Relaxed point defects in Dy2O3 (Ia-3)

Each is one defect in a periodic cell, named by the atoms that it adds and removes. Nearby atoms may have rearranged, and its site needn't be the most stable one. Unless it was free, the lattice is the bulk crystal's, which may come from another functional.

Br in place of one O atom (BrDy32O47, atomic moments summing to 0.6 μB), loosely relaxed in HSE06:
80
Lattice="0 0 -10.5978 0 10.5978 0 10.5978 0 0" pbc="T T T"
Dy 7.933 7.617 -10.596
Dy 10.595 10.596 -10.585
Dy 7.863 2.288 -10.537
Dy 0.01 5.378 -10.53
O 3.798 1.388 -9.592
O 9.111 9.226 -9.573
O 6.756 3.931 -9.53
O 1.51 6.68 -9.533
O 4.266 9.084 -9.259
O 9.528 1.49 -9.225
O 1.022 3.803 -9.223
O 3.903 4.313 -9.218
O 6.358 6.776 -9.229
O 6.649 1.033 -9.116
O 9.222 6.364 -9.084
O 1.377 9.534 -9.116
Dy 5.249 2.728 -8.291
Dy 0.019 7.913 -8.316
Dy 3.042 10.565 -7.989
Dy 8.241 10.58 -7.984
Dy 2.357 5.246 -7.904
Dy 7.623 5.276 -7.937
Dy 0.014 2.624 -7.596
Dy 5.303 7.926 -7.621
O 1.444 1.025 -6.864
O 4.431 1.328 -6.78
O 3.918 6.397 -6.8
O 6.673 9.507 -6.792
O 6.436 3.765 -6.673
O 9.238 4.22 -6.746
O 9.477 8.998 -6.748
O 1.033 6.799 -6.647
O 9.122 1.285 -6.376
O 1.447 3.937 -6.359
O 6.782 6.637 -6.367
O 3.808 9.196 -6.355
Dy 2.995 2.485 -5.644
Dy 10.583 10.35 -5.543
Dy 5.268 5.236 -5.369
Dy 7.969 2.962 -5.267
Dy 0.004 5.282 -5.268
Dy 2.67 7.593 -5.303
Dy 7.907 8.241 -5.305
Dy 5.307 10.543 -5.295
O 1.508 9.259 -4.254
O 6.791 1.349 -4.24
O 3.826 3.928 -4.223
O 9.104 6.684 -4.242
Br 0.861 1.852 -4.126
O 3.902 1.065 -3.885
O 4.254 6.774 -3.936
O 6.372 9.077 -3.914
O 9.251 9.556 -3.882
O 9.489 3.86 -3.788
O 6.661 4.235 -3.818
O 1.373 6.364 -3.797
Dy 5.292 2.641 -3.002
Dy 0.002 7.955 -2.996
Dy 2.995 5.299 -2.656
Dy 8.248 5.348 -2.655
Dy 7.625 10.596 -2.662
Dy 2.373 10.554 -2.611
Dy 5.301 7.934 -2.32
Dy 10.417 2.832 -1.962
O 6.657 6.384 -1.497
O 3.927 9.551 -1.509
O 9.17 1.07 -1.431
O 6.325 1.482 -1.381
O 4.244 3.808 -1.399
O 1.349 4.337 -1.424
O 9.547 6.832 -1.366
O 1.067 9.117 -1.381
O 1.456 1.403 -1.092
O 3.806 6.683 -1.068
O 6.791 9.232 -1.057
O 8.992 4.032 -0.901
Dy 5.302 0.007 -0.009
Dy 2.65 3.022 -0.005
Dy 5.301 5.308 -0.023
Dy 2.655 8.272 0.001

Br in place of one O atom (BrDy32O47, charge -1), relaxed in HSE06:
80
Lattice="0 0 -10.5978 0 10.5978 0 10.5978 0 0" pbc="T T T"
Dy 5.307 0.013 -10.596
Dy 2.66 8.266 -10.591
Dy 0.002 10.593 -10.577
Dy 7.85 2.283 -10.514
Dy 0.027 5.374 -10.516
O 3.801 1.398 -9.599
O 1.509 6.686 -9.552
O 9.12 9.218 -9.57
O 6.749 3.938 -9.529
O 3.892 4.364 -9.292
O 4.268 9.091 -9.255
O 9.531 1.484 -9.218
O 1.02 3.792 -9.213
O 6.366 6.785 -9.24
O 6.663 0.996 -9.118
O 9.23 6.364 -9.083
O 1.383 9.532 -9.113
Dy 0.041 7.896 -8.31
Dy 5.181 2.79 -8.246
Dy 3.052 10.578 -7.983
Dy 8.245 10.572 -7.981
Dy 7.63 5.273 -7.938
Dy 2.42 5.169 -7.846
Dy 0.019 2.622 -7.583
Dy 5.308 7.932 -7.624
O 1.436 1.004 -6.863
O 4.449 1.299 -6.776
O 3.915 6.45 -6.808
O 6.683 9.5 -6.783
O 6.49 3.754 -6.681
O 9.243 4.226 -6.748
O 9.487 8.988 -6.738
O 1.034 6.794 -6.633
O 9.125 1.278 -6.371
O 6.78 6.63 -6.386
O 1.396 3.922 -6.315
O 3.808 9.206 -6.347
Dy 3.003 2.513 -5.668
Dy 10.585 10.353 -5.531
Dy 5.221 5.181 -5.428
Dy 7.976 2.958 -5.265
Dy 0.002 5.285 -5.269
Dy 2.673 7.599 -5.304
Dy 7.901 8.227 -5.306
Dy 5.305 10.543 -5.29
O 6.802 1.34 -4.238
O 3.818 3.912 -4.186
O 9.096 6.682 -4.232
O 1.507 9.258 -4.244
Br 0.881 1.846 -4.111
O 3.931 1.033 -3.853
O 4.237 6.771 -3.939
O 6.38 9.069 -3.913
O 9.25 9.547 -3.873
O 9.494 3.859 -3.784
O 6.663 4.215 -3.823
O 1.367 6.366 -3.789
Dy 5.293 2.635 -3
Dy 0.002 7.951 -2.99
Dy 2.996 5.296 -2.66
Dy 8.241 5.339 -2.66
Dy 7.627 10.593 -2.658
Dy 2.377 10.556 -2.608
Dy 5.298 7.93 -2.331
Dy 10.415 2.824 -1.964
O 6.666 6.395 -1.512
O 3.929 9.545 -1.505
O 9.169 1.064 -1.42
O 6.332 1.481 -1.374
O 4.255 3.806 -1.405
O 1.347 4.331 -1.423
O 9.55 6.824 -1.365
O 1.068 9.113 -1.375
O 1.455 1.398 -1.082
O 3.814 6.687 -1.078
O 6.794 9.23 -1.058
O 8.99 4.024 -0.901
Dy 2.655 3.03 -0.005
Dy 5.314 5.307 -0.04
Dy 7.942 7.617 -0.002

Mo in place of one Dy atom (Dy31MoO48, charge +1, atomic moments summing to 1.9 μB), loosely relaxed in r2SCAN:
80
Lattice="0 0 -10.5978 0 10.5978 0 10.5978 0 0" pbc="T T T"
Dy 7.952 2.284 -10.565
Dy 2.643 2.984 -10.562
O 9.218 9.337 -9.732
O 3.819 1.377 -9.562
O 6.807 3.925 -9.552
O 1.495 6.709 -9.564
O 9.643 1.42 -9.278
O 1.297 9.72 -9.261
O 1.041 3.827 -9.224
O 6.35 6.814 -9.242
O 4.203 9.106 -9.232
O 6.688 1.042 -9.099
O 3.917 4.253 -9.105
O 9.232 6.406 -9.106
Dy 5.304 2.66 -8.284
Dy 0.022 7.976 -8.339
Dy 2.986 0.038 -7.957
Dy 8.318 0.002 -7.965
Dy 2.305 5.313 -7.943
Dy 7.613 5.318 -7.949
Dy 0.024 2.642 -7.621
Dy 5.287 7.954 -7.618
O 1.375 1.037 -6.777
O 9.233 4.25 -6.811
O 3.92 6.352 -6.794
O 6.678 9.56 -6.816
O 4.243 1.497 -6.676
O 6.35 3.809 -6.677
O 1.033 6.823 -6.693
O 9.56 9.111 -6.725
O 9.103 1.37 -6.376
O 6.786 6.678 -6.352
O 3.785 9.238 -6.355
O 1.494 3.923 -6.348
Dy 5.297 -0.001 -5.302
Dy 10.596 0 -5.301
Dy 2.649 2.31 -5.282
Dy 7.949 2.986 -5.309
Dy 5.297 5.298 -5.303
Dy 10.596 5.299 -5.302
Dy 2.646 7.61 -5.292
Dy 7.947 8.288 -5.322
O 9.101 6.675 -4.253
O 6.81 1.359 -4.249
O 3.808 3.919 -4.25
O 1.492 9.228 -4.228
O 1.036 1.487 -3.878
O 9.563 3.774 -3.911
O 4.246 6.787 -3.925
O 6.353 9.1 -3.926
O 3.917 1.038 -3.786
O 6.675 4.247 -3.81
O 1.362 6.346 -3.792
O 9.221 9.559 -3.825
Dy 5.31 2.644 -2.986
Dy 10.573 7.955 -2.981
Dy 2.982 5.281 -2.654
Dy 8.291 5.282 -2.659
Dy 2.277 10.593 -2.639
Dy 7.61 10.562 -2.647
Dy 10.571 2.621 -2.264
Dy 5.29 7.937 -2.318
O 1.364 4.189 -1.498
O 6.679 6.345 -1.498
O 3.907 9.556 -1.504
O 6.391 1.491 -1.37
O 4.245 3.782 -1.362
O 9.553 6.771 -1.379
O 9.299 0.876 -1.34
O 0.953 9.177 -1.324
O 9.101 3.888 -1.037
O 3.789 6.671 -1.05
O 6.777 9.22 -1.043
O 1.378 1.26 -0.87
Mo -0.001 0 -0.002
Dy -0.001 5.299 -0.004
Dy 5.298 5.299 -0.003
Dy 7.951 7.615 -0.038
Dy 2.643 8.313 -0.039
Dy 5.298 10.597 -0.003

Mo in place of one Dy atom (Dy31MoO48, charge -1, atomic moments summing to 2 μB), relaxed in r2SCAN:
80
Lattice="0 0 -10.5978 0 10.5978 0 10.5978 0 0" pbc="T T T"
Mo 0.09 0.09 -10.51
Dy 2.567 2.925 -10.539
O 3.876 1.38 -9.591
O 6.792 3.93 -9.555
O 1.492 6.675 -9.569
O 9.163 9.266 -9.57
O 9.504 1.48 -9.242
O 1.009 3.876 -9.219
O 6.341 6.811 -9.233
O 4.239 9.118 -9.237
O 6.675 1.031 -9.107
O 3.914 4.247 -9.093
O 9.213 6.362 -9.114
O 1.358 9.503 -9.119
Dy 5.305 2.646 -8.302
Dy 0 7.962 -8.313
Dy 2.925 0.061 -8.031
Dy 2.297 5.306 -7.953
Dy 7.611 5.302 -7.956
Dy 8.313 10.589 -7.975
Dy 0.06 2.568 -7.675
Dy 5.275 7.964 -7.615
O 9.24 4.24 -6.824
O 3.923 6.349 -6.793
O 6.666 9.548 -6.805
O 1.38 1.01 -6.723
O 4.247 1.507 -6.684
O 6.349 3.806 -6.676
O 1.044 6.794 -6.669
O 9.549 9.093 -6.671
O 9.117 1.364 -6.36
O 1.505 3.915 -6.353
O 3.776 9.241 -6.36
O 6.787 6.673 -6.349
Dy 5.287 0.001 -5.316
Dy 2.647 2.298 -5.294
Dy 7.964 2.986 -5.323
Dy -0.001 5.284 -5.311
Dy 5.295 5.295 -5.305
Dy 2.644 7.612 -5.297
Dy 7.943 8.289 -5.303
Dy 10.592 10.589 -5.291
O 6.809 1.367 -4.258
O 3.805 3.925 -4.25
O 9.105 6.673 -4.255
O 1.484 9.214 -4.239
O 1.031 1.494 -3.924
O 9.548 3.796 -3.932
O 4.251 6.788 -3.927
O 6.344 9.105 -3.928
O 3.93 1.046 -3.805
O 6.672 4.252 -3.812
O 1.366 6.342 -3.789
O 9.219 9.544 -3.803
Dy 5.301 2.645 -2.988
Dy 10.595 7.973 -2.96
Dy 8.289 5.297 -2.656
Dy 2.287 0 -2.639
Dy 2.984 5.277 -2.635
Dy 7.639 10.596 -2.627
Dy 10.587 2.624 -2.286
Dy 5.296 7.945 -2.311
O 1.363 4.239 -1.483
O 6.672 6.344 -1.495
O 3.928 9.55 -1.507
O 9.266 1.029 -1.436
O 6.36 1.486 -1.385
O 4.238 3.777 -1.359
O 9.542 6.797 -1.379
O 1.029 9.166 -1.333
O 1.481 1.359 -1.097
O 3.796 6.668 -1.051
O 6.794 9.22 -1.056
O 9.092 3.929 -1.05
Dy 7.961 2.287 -0.002
Dy 5.283 5.289 -0.001
Dy 10.588 5.309 -0.007
Dy 7.972 7.64 -0.004
Dy 2.624 8.313 -0.011
Dy 5.308 10.594 -0.012

Mo in place of one Dy atom (Dy31MoO48, atomic moments summing to 1 μB), relaxed in r2SCAN:
80
Lattice="0 0 -10.5978 0 10.5978 0 10.5978 0 0" pbc="T T T"
Dy 7.97 2.275 -10.588
Dy 2.632 2.974 -10.585
O 3.818 1.375 -9.557
O 6.803 3.922 -9.555
O 1.495 6.688 -9.563
O 9.164 9.262 -9.615
O 9.61 1.427 -9.27
O 1.042 3.819 -9.225
O 6.346 6.807 -9.235
O 4.229 9.107 -9.231
O 1.328 9.608 -9.174
O 6.687 1.037 -9.104
O 3.922 4.25 -9.103
O 9.226 6.365 -9.111
Dy 5.306 2.651 -8.296
Dy 0.008 7.97 -8.327
Dy 2.971 0.013 -7.97
Dy 7.608 5.308 -7.956
Dy 8.322 10.582 -7.976
Dy 2.303 5.307 -7.949
Dy 0.013 2.631 -7.628
Dy 5.289 7.954 -7.613
O 1.373 1.042 -6.783
O 9.231 4.248 -6.811
O 3.922 6.348 -6.793
O 6.674 9.553 -6.807
O 4.248 1.494 -6.678
O 6.347 3.806 -6.677
O 1.043 6.805 -6.678
O 9.56 9.101 -6.69
O 9.106 1.369 -6.371
O 1.494 3.922 -6.351
O 3.788 9.232 -6.352
O 6.788 6.674 -6.349
Dy 10.596 0 -5.301
Dy 2.65 2.304 -5.293
Dy 7.954 2.987 -5.309
Dy 5.296 5.297 -5.303
Dy 10.596 5.299 -5.303
Dy 2.642 7.61 -5.291
Dy 7.947 8.293 -5.311
Dy 5.296 10.597 -5.301
O 6.806 1.365 -4.252
O 3.806 3.923 -4.252
O 9.101 6.676 -4.251
O 1.489 9.229 -4.233
O 1.037 1.497 -3.913
O 9.554 3.793 -3.925
O 4.25 6.79 -3.927
O 6.348 9.102 -3.924
O 3.921 1.045 -3.794
O 6.673 4.251 -3.811
O 1.364 6.348 -3.793
O 9.222 9.554 -3.819
Dy 5.308 2.644 -2.99
Dy 10.584 7.965 -2.975
Dy 8.293 5.288 -2.653
Dy 2.273 0.013 -2.627
Dy 2.987 5.291 -2.646
Dy 7.624 10.586 -2.634
Dy 10.586 2.627 -2.276
Dy 5.287 7.948 -2.307
O 1.37 4.231 -1.493
O 6.674 6.348 -1.5
O 3.908 9.561 -1.498
O 9.267 0.989 -1.429
O 6.366 1.49 -1.372
O 4.248 3.789 -1.368
O 9.552 6.78 -1.378
O 0.985 9.17 -1.333
O 1.431 1.335 -0.988
O 9.102 3.909 -1.039
O 3.793 6.675 -1.046
O 6.779 9.222 -1.047
Dy 5.298 -0.001 -0.003
Mo 10.596 0 -0.003
Dy -0.001 5.299 -0.003
Dy 5.298 5.298 -0.004
Dy 7.963 7.623 -0.016
Dy 2.625 8.322 -0.016

Mo in place of one Dy atom (Dy31MoO48, charge -3, atomic moments summing to 1.9 μB), loosely relaxed in r2SCAN:
80
Lattice="0 0 -10.5978 0 10.5978 0 10.5978 0 0" pbc="T T T"
Dy 5.278 5.339 -10.592
Dy 10.56 5.311 -10.583
Dy 7.966 7.614 -10.566
Dy 5.269 0.025 -10.524
Dy 2.644 8.347 -10.504
O 3.997 1.585 -9.818
O 6.789 3.962 -9.57
O 1.45 6.672 -9.635
O 9.12 9.237 -9.565
O 9.535 1.518 -9.26
O 1.031 3.808 -9.241
O 6.319 6.833 -9.211
O 1.334 9.791 -9.245
O 6.699 1.062 -9.081
O 3.9 4.323 -9.122
O 9.207 6.33 -9.115
O 4.208 9.191 -9.106
Dy 5.253 2.642 -8.317
Dy 0.186 8.079 -8.201
Dy 2.27 5.33 -7.973
Dy 8.301 10.585 -7.957
Dy 7.612 5.32 -7.939
Dy 0.047 2.583 -7.627
Dy 5.225 7.963 -7.557
Mo 2.622 9.899 -7.639
O 1.446 0.996 -6.855
O 9.238 4.204 -6.824
O 3.906 6.257 -6.761
O 6.683 9.556 -6.815
O 6.392 3.851 -6.69
O 0.891 6.621 -6.698
O 9.461 9.059 -6.679
O 4.454 1.708 -6.527
O 9.143 1.337 -6.37
O 1.509 3.871 -6.363
O 6.769 6.68 -6.327
O 3.984 9.191 -6.09
Dy 2.517 7.678 -5.478
Dy 2.697 2.263 -5.352
Dy 0.16 10.45 -5.426
Dy 5.349 0.072 -5.342
Dy 7.949 2.964 -5.342
Dy 10.592 5.226 -5.297
Dy 5.271 5.293 -5.295
Dy 7.934 8.284 -5.288
O 9.086 6.632 -4.259
O 6.844 1.393 -4.216
O 3.776 3.923 -4.238
O 1.51 9.178 -4.126
O 1.067 1.454 -3.963
O 9.507 3.765 -3.937
O 1.347 6.326 -3.85
O 4.272 6.794 -3.915
O 6.368 9.126 -3.909
O 3.952 1.037 -3.772
O 6.665 4.238 -3.804
O 9.243 9.507 -3.799
Dy 5.294 2.651 -2.978
Dy 0.003 7.929 -2.982
Dy 8.265 5.292 -2.657
Dy 2.988 5.354 -2.681
Dy 7.619 10.588 -2.654
Dy 2.321 10.594 -2.639
Dy 0.011 2.643 -2.359
Dy 5.281 7.979 -2.314
O 9.207 1.097 -1.541
O 1.345 4.284 -1.546
O 6.661 6.359 -1.5
O 6.356 1.497 -1.374
O 4.261 3.879 -1.406
O 9.524 6.788 -1.376
O 1.031 9.09 -1.358
O 3.927 9.563 -1.444
O 1.478 1.405 -1.093
O 9.085 3.926 -1.073
O 3.794 6.72 -1.025
O 6.81 9.228 -1.036
Dy 10.562 0.022 -0.062
Dy 7.929 2.328 -0.009
Dy 2.653 3.024 -0.036

Mo in place of one Dy atom (Dy31MoO48, charge -2, atomic moments summing to 2.7 μB), relaxed in r2SCAN:
80
Lattice="0 0 -10.5978 0 10.5978 0 10.5978 0 0" pbc="T T T"
Dy 5.281 5.333 -10.592
Dy 10.581 5.312 -10.589
Dy 7.962 7.617 -10.582
Dy 2.621 8.332 -10.586
Dy 5.26 0.01 -10.518
O 3.986 1.558 -9.802
O 6.792 3.959 -9.571
O 1.489 6.688 -9.574
O 9.105 9.24 -9.564
O 9.54 1.517 -9.252
O 1.033 3.806 -9.241
O 6.334 6.836 -9.218
O 1.315 9.697 -9.236
O 6.696 1.045 -9.083
O 3.907 4.309 -9.117
O 9.233 6.353 -9.104
O 4.11 9.101 -9.082
Dy 5.257 2.632 -8.317
Dy 0.105 8.033 -8.237
Dy 2.275 5.292 -7.961
Dy 8.307 10.595 -7.954
Dy 7.618 5.313 -7.948
Mo 2.647 9.995 -7.665
Dy 0.041 2.595 -7.624
Dy 5.286 7.968 -7.553
O 1.432 0.97 -6.845
O 9.243 4.214 -6.825
O 3.899 6.328 -6.803
O 6.7 9.564 -6.805
O 6.391 3.856 -6.697
O 0.945 6.648 -6.691
O 9.494 9.067 -6.676
O 4.447 1.707 -6.525
O 9.146 1.348 -6.354
O 1.505 3.864 -6.356
O 6.781 6.677 -6.331
O 3.975 9.198 -6.131
Dy 2.559 7.652 -5.413
Dy 0.106 10.489 -5.378
Dy 5.347 0.072 -5.335
Dy 2.7 2.266 -5.341
Dy 7.946 2.978 -5.334
Dy 10.594 5.242 -5.302
Dy 5.271 5.289 -5.314
Dy 7.941 8.288 -5.285
O 9.091 6.641 -4.259
O 6.843 1.398 -4.213
O 3.783 3.923 -4.249
O 1.506 9.193 -4.165
O 1.054 1.461 -3.958
O 9.514 3.777 -3.935
O 4.26 6.798 -3.937
O 6.371 9.123 -3.913
O 3.947 1.04 -3.773
O 6.658 4.255 -3.815
O 1.353 6.333 -3.84
O 9.241 9.527 -3.805
Dy 5.298 2.653 -2.977
Dy 10.595 7.932 -2.993
Dy 2.993 5.338 -2.681
Dy 8.269 5.293 -2.656
Dy 2.317 0.006 -2.645
Dy 7.608 10.593 -2.644
Dy 0.004 2.651 -2.346
Dy 5.288 7.972 -2.323
O 9.204 1.091 -1.532
O 1.352 4.287 -1.538
O 6.663 6.356 -1.502
O 3.924 9.555 -1.454
O 6.338 1.479 -1.361
O 4.263 3.871 -1.403
O 9.538 6.789 -1.377
O 1.018 9.104 -1.381
O 1.476 1.402 -1.087
O 9.095 3.933 -1.056
O 3.793 6.708 -1.045
O 6.798 9.22 -1.036
Dy 10.566 0.032 -0.052
Dy 7.925 2.321 -0.006
Dy 2.661 3.013 -0.032

Mo in place of one Dy atom (Dy63MoO96, charge +3), relaxed in r2SCAN:
160
Lattice="-10.5978 -10.5978 0 -10.5978 0 -10.5978 0 -10.5978 -10.5978" pbc="T T T"
O -11.997 -11.967 -20.135
O -14.838 -14.413 -19.821
O -17.274 -17.027 -19.705
Dy -13.583 -15.899 -18.541
Dy -12.887 -10.598 -18.546
Dy -15.892 -13.249 -18.208
Dy -10.612 -7.909 -18.239
O -9.006 -9.739 -17.597
O -17.032 -19.885 -17.401
O -17.261 -14.869 -17.399
O -14.503 -11.652 -17.397
O -14.889 -17.446 -17.255
O -11.628 -12.1 -17.262
O -19.697 -17.342 -16.974
O -11.997 -9.228 -16.957
O -14.395 -14.546 -16.935
Dy -13.23 -18.213 -15.892
Dy -21.183 -15.902 -15.893
Dy -15.894 -15.889 -15.887
Dy -18.544 -13.591 -15.902
Dy -13.25 -12.923 -15.898
Dy -15.887 -10.602 -15.908
Dy -10.608 -10.65 -15.871
Dy -7.912 -8.293 -15.892
O -14.413 -19.845 -14.876
O -17.402 -17.293 -14.866
O -9.064 -11.966 -14.867
O -14.376 -9.227 -14.856
O -12.082 -14.527 -14.844
O -9.525 -9.093 -14.604
O -11.642 -17.405 -14.519
O -16.94 -14.41 -14.521
O -14.828 -12.096 -14.516
O -11.639 -6.798 -14.537
O -14.526 -16.958 -14.396
O -19.821 -14.861 -14.404
O -9.208 -14.849 -14.412
O -11.938 -11.631 -14.413
O -6.651 -9.557 -14.446
Dy -15.888 -18.542 -13.574
Dy -10.59 -13.257 -13.577
Dy -13.573 -10.586 -13.262
Dy -18.208 -15.897 -13.248
Dy -12.909 -15.897 -13.247
Dy -8.268 -10.598 -13.239
Dy -2.975 -10.61 -13.233
Dy -12.896 -5.299 -13.247
Dy -10.59 -18.537 -12.918
Dy -15.888 -13.252 -12.921
Dy -5.292 -13.253 -12.892
Dy -10.587 -7.943 -12.922
O -11.938 -20.162 -12.082
O -9.208 -16.944 -12.083
O -14.526 -14.836 -12.099
O -6.654 -11.634 -12.099
O -11.966 -9.542 -12.105
O -9.223 -6.335 -12.09
O -11.641 -14.389 -11.976
O -9.539 -12.084 -11.983
O -17.249 -11.639 -12.049
O -14.867 -9.108 -11.958
O -4.23 -9.099 -11.979
O -6.342 -6.786 -11.973
O -11.639 -3.8 -11.958
O -20.122 -12.103 -11.892
O -12.082 -17.266 -11.65
O -9.093 -9.216 -11.671
O -17.402 -14.501 -11.628
O -6.78 -14.532 -11.64
O -3.778 -11.969 -11.638
O -14.413 -11.948 -11.618
O -12.075 -6.668 -11.639
Dy -10.608 -21.144 -10.623
Dy -8 -18.168 -10.623
Dy -15.894 -15.905 -10.608
Dy -10.607 -15.872 -10.602
Dy -13.23 -13.581 -10.603
Dy -18.51 -12.903 -10.602
Dy -7.94 -12.901 -10.595
Dy -15.83 -10.612 -10.636
Dy -10.586 -10.594 -10.602
Dy -5.29 -10.593 -10.587
Dy -13.225 -8.28 -10.602
Dy -2.651 -8.273 -10.597
Dy -7.946 -7.604 -10.593
Dy -15.885 -5.301 -10.598
Dy -10.585 -5.293 -10.602
Dy -13.234 -2.987 -10.591
O -9.091 -14.526 -9.553
O -12.092 -11.96 -9.559
O -6.785 -9.219 -9.555
O -3.797 -6.65 -9.561
O -14.406 -6.688 -9.53
O -9.099 -3.854 -9.52
O -17.632 -9.402 -9.292
O -9.567 -17.374 -9.245
O -14.889 -14.347 -9.24
O -6.332 -12.093 -9.229
O -11.653 -9.102 -9.223
O -1.03 -9.096 -9.233
O -9.544 -6.772 -9.219
O -11.98 -14.836 -9.113
O -17.031 -11.908 -9.094
O -9.22 -11.641 -9.108
O -14.565 -9.551 -9.103
O -3.906 -9.544 -9.098
O -6.663 -6.326 -9.096
O -11.956 -4.247 -9.066
O -9.005 -0.859 -8.9
Dy -10.59 -13.242 -8.291
Dy -15.861 -7.927 -8.269
Dy -5.295 -7.947 -8.287
Dy -10.612 -2.689 -8.255
Dy -8.283 -15.897 -7.954
Dy -2.985 -5.297 -7.954
Mo -18.19 -10.598 -7.949
Dy -12.903 -10.598 -7.949
Dy -7.599 -10.598 -7.948
Dy -8.282 -5.299 -7.943
Dy -10.589 -7.954 -7.606
Dy -5.263 -2.671 -7.629
O -14.565 -11.645 -6.793
O -9.221 -9.555 -6.79
O -11.98 -6.359 -6.784
O -1.358 -6.35 -6.831
O -6.676 -4.168 -6.79
O -9.544 -14.424 -6.678
O -11.654 -12.093 -6.674
O -6.332 -9.102 -6.668
O -4.24 -6.783 -6.674
O -9.567 -3.822 -6.652
O -7.036 -1.195 -6.606
O -3.808 -3.91 -6.368
O -6.785 -11.976 -6.343
O -12.092 -9.236 -6.338
O -9.091 -6.67 -6.344
Dy -13.226 -12.915 -5.295
Dy -15.83 -10.583 -5.261
Dy -10.586 -10.602 -5.295
Dy -7.94 -8.294 -5.301
Dy -2.636 -7.611 -5.305
Dy -10.607 -5.324 -5.295
Dy -5.287 -5.296 -5.3
Dy -7.999 -3.028 -5.274
O -6.78 -6.664 -4.256
O -1.477 -3.929 -4.258
O -9.092 -11.979 -4.227
O -9.539 -9.112 -3.914
O -6.346 -3.78 -3.937
O -4.269 -1.49 -3.939
O -11.965 -11.654 -3.792
O -6.654 -9.562 -3.798
O -3.914 -6.336 -3.819
Dy -10.587 -13.253 -2.975
Dy -5.292 -7.943 -3.005
Dy -8.268 -10.598 -2.658
Dy -7.586 -5.299 -2.65
O -3.915 -4.262 -1.48
O -6.347 -6.818 -1.362
O -9.064 -9.229 -1.031
